Relaxed structures from a DFT study of HCl adsorbed on chlorinated monoclinic HfO2(-111), with 2.3 terminal Cl and 6.9 bridging Cl per nm²

They can include metastable forms and reference structures, such as a clean host or a free molecule. Learned potentials proposed many of the starting structures, and made any amorphous part.

A slab (Cl25HHf36O60), relaxed in r2SCAN+rVV10 with the first 42 atoms held:
122
Lattice="11.8704 0 0 -4.9449 11.0328 0 0 0 28" pbc="T T F"
Cl 4.511 2.11 5
Cl -1.092 5.788 5.001
Cl 5.171 9.465 5
Cl -0.351 2.509 5.469
Cl 5.913 6.187 5.468
Cl 0.31 9.863 5.469
Cl 7.944 3.608 5.684
Cl 2.34 7.286 5.684
Cl -3.265 10.963 5.684
Cl 7.888 0.628 5.99
Cl 2.283 4.305 5.99
Cl -3.322 7.982 5.99
O 10.39 0.469 7.192
Hf 9.594 2.335 7.177
O 4.785 4.146 7.191
Hf 3.989 6.012 7.177
O -0.821 7.824 7.192
Hf -1.616 9.69 7.177
Hf 3.752 2.41 7.281
Hf -1.853 6.087 7.281
Hf 4.412 9.765 7.281
O 4.139 0.48 7.472
O -1.466 4.158 7.473
O 4.799 7.835 7.473
Hf 6.124 0.074 7.667
Hf 0.519 3.752 7.667
Hf 6.784 7.429 7.666
O 1.78 2.051 7.759
O 8.045 5.729 7.76
O 2.44 9.406 7.759
Hf 0.452 0.42 7.875
Hf 6.717 4.098 7.874
Hf 1.112 7.775 7.874
O 5.896 2.092 8.122
O 0.29 5.77 8.122
O 6.556 9.447 8.122
O -0.585 2.196 8.509
O 5.681 5.873 8.509
O 0.076 9.551 8.509
O 8.383 2.891 8.671
O 2.777 6.569 8.671
O -2.828 10.246 8.671
O 3.761 2.921 9.389
O -1.846 6.6 9.388
O 4.42 10.275 9.387
O 6.624 0.19 9.747
O 1.02 3.868 9.747
O 7.283 7.545 9.748
O 0.229 0.289 9.985
O 6.494 3.966 9.985
O 0.89 7.644 9.986
Hf 5.441 2.03 10.281
Hf -0.168 5.712 10.284
Hf 6.099 9.387 10.283
O 4.192 0.41 10.449
O -1.413 4.087 10.449
O 4.851 7.763 10.451
Hf -0.273 2.315 10.623
Hf 5.992 5.992 10.623
Hf 0.387 9.671 10.625
Hf 8.528 3.479 10.666
Hf 2.922 7.154 10.668
Hf -2.682 10.833 10.667
O 9.672 1.692 10.828
O 4.066 5.366 10.832
O -1.538 9.048 10.827
Hf 8.431 0.061 10.981
Hf 2.819 3.738 10.979
Hf -2.781 7.418 10.982
O 1.755 1.82 11.295
O 8.02 5.499 11.294
O 2.414 9.174 11.298
O 7.239 1.909 11.513
O 1.632 5.585 11.517
O -3.97 9.265 11.514
O 4.496 2.837 11.887
O -1.109 6.522 11.883
O 5.157 10.197 11.881
O -0.12 2.907 12.642
O 6.138 6.579 12.643
O 0.534 10.262 12.646
O 8.848 3.589 12.748
O 3.24 7.257 12.752
O -2.362 10.947 12.751
O 7.976 0.002 13.143
O 2.375 3.677 13.143
O -3.237 7.357 13.146
Hf 1.546 1.675 13.414
Hf 7.815 5.357 13.412
Hf 2.204 9.034 13.415
O 0.205 0.059 13.5
O 6.474 3.74 13.495
O 0.868 7.412 13.508
Hf 7.737 2.024 13.566
Hf 2.126 5.7 13.57
Hf -3.479 9.38 13.572
O 9.72 1.624 13.803
O 4.109 5.294 13.829
O -1.492 8.978 13.802
Hf 4.504 3.362 13.969
Hf -1.105 7.049 13.994
Hf 5.159 10.725 13.991
O 3.457 1.631 14.14
Hf -1.352 3.444 14.136
O -2.139 5.308 14.113
Hf 4.911 7.12 14.139
O 4.123 8.983 14.107
Hf -0.695 10.797 14.149
Cl 5.989 1.479 15.249
Cl 0.383 5.143 15.267
Cl 6.638 8.819 15.261
Cl 0.312 2.165 15.607
Cl 6.581 5.843 15.606
Cl 0.978 9.533 15.606
Cl 8.59 3.26 15.805
Cl 2.981 6.945 15.811
Cl -2.649 10.598 15.79
Cl 3.781 3.686 16.302
Cl -1.817 7.346 16.286
Cl 4.436 11.022 16.28
H 4.127 1.931 17.686
Cl 4.475 0.855 18.322

A slab (Cl25HHf36O60), relaxed in r2SCAN+rVV10 with the first 42 atoms held:
122
Lattice="11.8704 0 0 -4.9449 11.0328 0 0 0 28" pbc="T T F"
Cl 4.511 2.11 5
Cl -1.092 5.788 5.001
Cl 5.171 9.465 5
Cl -0.351 2.509 5.469
Cl 5.913 6.187 5.468
Cl 0.31 9.863 5.469
Cl 7.944 3.608 5.684
Cl 2.34 7.286 5.684
Cl -3.265 10.963 5.684
Cl 7.888 0.628 5.99
Cl 2.283 4.305 5.99
Cl -3.322 7.982 5.99
O 10.39 0.469 7.192
Hf 9.594 2.335 7.177
O 4.785 4.146 7.191
Hf 3.989 6.012 7.177
O -0.821 7.824 7.192
Hf -1.616 9.69 7.177
Hf 3.752 2.41 7.281
Hf -1.853 6.087 7.281
Hf 4.412 9.765 7.281
O 4.139 0.48 7.472
O -1.466 4.158 7.473
O 4.799 7.835 7.473
Hf 6.124 0.074 7.667
Hf 0.519 3.752 7.667
Hf 6.784 7.429 7.666
O 1.78 2.051 7.759
O 8.045 5.729 7.76
O 2.44 9.406 7.759
Hf 0.452 0.42 7.875
Hf 6.717 4.098 7.874
Hf 1.112 7.775 7.874
O 5.896 2.092 8.122
O 0.29 5.77 8.122
O 6.556 9.447 8.122
O -0.585 2.196 8.509
O 5.681 5.873 8.509
O 0.076 9.551 8.509
O 8.383 2.891 8.671
O 2.777 6.569 8.671
O -2.828 10.246 8.671
O 3.759 2.922 9.388
O -1.846 6.598 9.389
O 4.421 10.276 9.389
O 6.624 0.19 9.747
O 1.018 3.868 9.748
O 7.284 7.545 9.747
O 0.229 0.289 9.986
O 6.495 3.967 9.985
O 0.889 7.644 9.985
Hf 5.437 2.034 10.284
Hf -0.167 5.71 10.284
Hf 6.102 9.385 10.281
O 4.192 0.409 10.45
O -1.413 4.086 10.453
O 4.853 7.765 10.452
Hf -0.273 2.315 10.623
Hf 5.993 5.992 10.623
Hf 0.386 9.67 10.622
Hf 8.528 3.477 10.668
Hf 2.923 7.154 10.667
Hf -2.683 10.832 10.668
O 9.672 1.69 10.831
O 4.067 5.37 10.827
O -1.538 9.047 10.825
Hf 8.425 0.062 10.977
Hf 2.824 3.74 10.982
Hf -2.78 7.417 10.983
O 1.755 1.821 11.296
O 8.021 5.496 11.298
O 2.416 9.174 11.293
O 7.237 1.909 11.516
O 1.633 5.585 11.517
O -3.972 9.262 11.517
O 4.497 2.846 11.882
O -1.108 6.523 11.883
O 5.158 10.199 11.884
O -0.125 2.901 12.645
O 6.143 6.583 12.642
O 0.54 10.259 12.639
O -2.365 10.941 12.748
O 8.846 3.581 12.752
O 3.238 7.263 12.75
O 7.977 0.001 13.14
O 2.369 3.678 13.146
O -3.236 7.356 13.148
Hf 1.549 1.677 13.413
Hf 7.814 5.355 13.414
Hf 2.205 9.031 13.41
O 0.208 0.058 13.498
O 6.474 3.736 13.509
O 0.869 7.411 13.509
Hf 7.731 2.022 13.571
Hf 2.127 5.699 13.574
Hf -3.475 9.377 13.576
O 9.715 1.618 13.822
O 4.112 5.301 13.805
O -1.489 8.976 13.795
Hf 4.501 3.371 13.993
Hf -1.104 7.046 13.994
Hf 5.163 10.72 13.967
O 3.468 1.629 14.107
Hf -1.352 3.441 14.141
O -2.137 5.304 14.108
Hf 4.912 7.122 14.136
O 4.122 8.985 14.112
Hf -0.693 10.799 14.134
Cl 5.986 1.467 15.266
Cl 0.38 5.141 15.271
Cl 6.635 8.84 15.266
Cl 0.307 2.156 15.611
Cl 6.581 5.857 15.605
Cl 0.97 9.52 15.604
Cl 8.586 3.269 15.81
Cl 2.987 6.936 15.81
Cl -2.618 10.614 15.796
Cl 3.779 3.666 16.282
Cl -1.836 7.348 16.279
Cl 4.374 11.018 16.281
H 5.965 10.596 17.86
Cl 6.957 10.23 18.604

A slab (Cl25HHf36O60), relaxed in r2SCAN+rVV10 with the first 42 atoms held:
122
Lattice="11.8704 0 0 -4.9449 11.0328 0 0 0 28" pbc="T T F"
Cl 4.511 2.11 5
Cl -1.092 5.788 5.001
Cl 5.171 9.465 5
Cl -0.351 2.509 5.469
Cl 5.913 6.187 5.468
Cl 0.31 9.863 5.469
Cl 7.944 3.608 5.684
Cl 2.34 7.286 5.684
Cl -3.265 10.963 5.684
Cl 7.888 0.628 5.99
Cl 2.283 4.305 5.99
Cl -3.322 7.982 5.99
O 10.39 0.469 7.192
Hf 9.594 2.335 7.177
O 4.785 4.146 7.191
Hf 3.989 6.012 7.177
O -0.821 7.824 7.192
Hf -1.616 9.69 7.177
Hf 3.752 2.41 7.281
Hf -1.853 6.087 7.281
Hf 4.412 9.765 7.281
O 4.139 0.48 7.472
O -1.466 4.158 7.473
O 4.799 7.835 7.473
Hf 6.124 0.074 7.667
Hf 0.519 3.752 7.667
Hf 6.784 7.429 7.666
O 1.78 2.051 7.759
O 8.045 5.729 7.76
O 2.44 9.406 7.759
Hf 0.452 0.42 7.875
Hf 6.717 4.098 7.874
Hf 1.112 7.775 7.874
O 5.896 2.092 8.122
O 0.29 5.77 8.122
O 6.556 9.447 8.122
O -0.585 2.196 8.509
O 5.681 5.873 8.509
O 0.076 9.551 8.509
O 8.383 2.891 8.671
O 2.777 6.569 8.671
O -2.828 10.246 8.671
O 3.76 2.922 9.387
O -1.846 6.599 9.389
O 4.42 10.276 9.389
O 6.624 0.19 9.747
O 1.019 3.868 9.748
O 7.284 7.545 9.748
O 0.229 0.288 9.986
O 6.495 3.967 9.985
O 0.89 7.645 9.985
Hf 5.438 2.032 10.283
Hf -0.167 5.71 10.284
Hf 6.099 9.387 10.284
O 4.191 0.409 10.45
O -1.413 4.087 10.45
O 4.852 7.764 10.45
Hf -0.274 2.316 10.623
Hf 5.993 5.993 10.623
Hf 0.387 9.67 10.622
Hf 8.527 3.477 10.667
Hf 2.923 7.156 10.666
Hf -2.682 10.831 10.667
O 9.672 1.691 10.829
O 4.067 5.37 10.829
O -1.538 9.046 10.829
Hf 8.429 0.062 10.981
Hf 2.825 3.74 10.98
Hf -2.781 7.415 10.983
O 1.754 1.82 11.294
O 8.02 5.497 11.297
O 2.415 9.176 11.295
O 7.239 1.909 11.514
O 1.634 5.588 11.515
O -3.972 9.262 11.517
O 4.495 2.842 11.882
O -1.109 6.519 11.885
O 5.157 10.197 11.885
O -0.126 2.905 12.644
O 6.143 6.584 12.643
O 0.538 10.261 12.642
O 8.846 3.586 12.75
O 3.242 7.267 12.751
O -2.366 10.94 12.75
O 7.977 0.002 13.146
O 2.37 3.679 13.143
O -3.234 7.355 13.148
Hf 1.547 1.678 13.409
Hf 7.811 5.354 13.414
Hf 2.208 9.034 13.412
O 0.208 0.057 13.508
O 6.47 3.736 13.501
O 0.869 7.416 13.505
Hf 7.73 2.024 13.57
Hf 2.127 5.702 13.569
Hf -3.478 9.376 13.571
O 9.716 1.622 13.813
O 4.111 5.301 13.807
O -1.494 8.976 13.81
Hf 4.498 3.37 13.99
Hf -1.104 7.045 13.994
Hf 5.161 10.725 13.991
O 3.462 1.628 14.112
Hf -1.354 3.444 14.141
O -2.144 5.306 14.12
Hf 4.911 7.122 14.137
O 4.121 8.987 14.125
Hf -0.694 10.798 14.136
Cl 5.981 1.465 15.262
Cl 0.384 5.144 15.256
Cl 6.647 8.821 15.266
Cl 0.322 2.169 15.603
Cl 6.574 5.844 15.607
Cl 0.975 9.523 15.606
Cl 8.563 3.256 15.792
Cl 2.985 6.934 15.811
Cl -2.618 10.612 15.813
Cl 3.78 3.663 16.285
Cl -1.811 7.341 16.292
Cl 4.466 11.029 16.301
Cl -1.054 4.166 18.417
H -1.169 2.894 18.526
